Crystal record: CuCdHgGaTe4 (I-4)

CuCdHgGaTe4 was built from CuHg2GaSe4 (I-42m; itself a constructed crystal) by replacing 50% of the Hg by Cd in an ordered pattern, then replacing Se by Te.

How was it computed?
Structure relaxed by r2SCAN in the program VASP. Also run on that structure: G0W0@HSE06 (VASP). Relaxed separately: PBEsol (Quantum ESPRESSO) and the machine-learned potential PET-OMAD-S.

Computing times, on virtual CPUs of a shared Intel Xeon server
Method | k-points | One run
r2SCAN (VASP) | 6×6×6 | not given
r2SCAN (GPAW) | 6×6×6 | 11 min on 8 CPUs
PBEsol (Quantum ESPRESSO) | 6×6×6 | not given
mBJ (VASP) | 6×6×6 | not given
LMBJ (VASP) | 6×6×6 | not given
B1WC (VASP) | 4×4×4 | not given
HSE06 (VASP) | 4×4×4 | not given
G0W0@HSE06 (VASP) | 3×3×3 | not given
evGW0@r2SCAN (VASP) | 3×3×3 | not given
PET-OMAD-S | n/a | 1 s on 1 CPU
One run is the wall time to compute the 8-atom cell from scratch, at fixed geometry with those k-points, plus any analysis of its bands, orbitals and charges, which differs between methods.

The G0W0@HSE06 gap is rough, as its basis and k-mesh aren't fully converged. Spin-orbit coupling is left out of the properties listed below, though the crystal holds Hg and Te.

Where are the atoms?
The crystal is tetragonal, I-4 (No. 82), with a = 6.256 Å, c = 12.750 Å. Its sites are Cu 2a (0, 0, 0); Ga 2b (0, 0, 1/2); Te 8g (0.246, 0.245, 0.1119); Cd 2d (1/2, 0, 1/4); Hg 2c (0, 1/2, 1/4). Cd has 4 Te at 2.82 Å; Ga has 4 Te at 2.66 Å; Cu has 4 Te at 2.60 Å.

What does the calculation predict?
Band gap (eV): r2SCAN gives 0.42, G0W0@HSE06 gives 1.08, PBEsol gives 0.02
Formation energy (eV/atom): r2SCAN gives −0.345, PBEsol gives −0.215, PET-OMAD-S gives −0.223
Volume per atom (Å³): r2SCAN gives 31.19, PBEsol gives 30.45, PET-OMAD-S gives 30.50
Bulk modulus (GPa): PET-OMAD-S gives 47
Harmonic-mean electron mass (m_e): r2SCAN gives 0.044
Harmonic-mean hole mass (m_e): r2SCAN gives 0.11

In r2SCAN the gap is direct; the valence edge is mainly Te p and Cu d. The self-consistent evGW0@r2SCAN in the program VASP gives a band gap of 0.84 eV.

What is known of its stability?
At 0 K, PET-OMAD-S finds no imaginary vibration in a supercell of 64 atoms.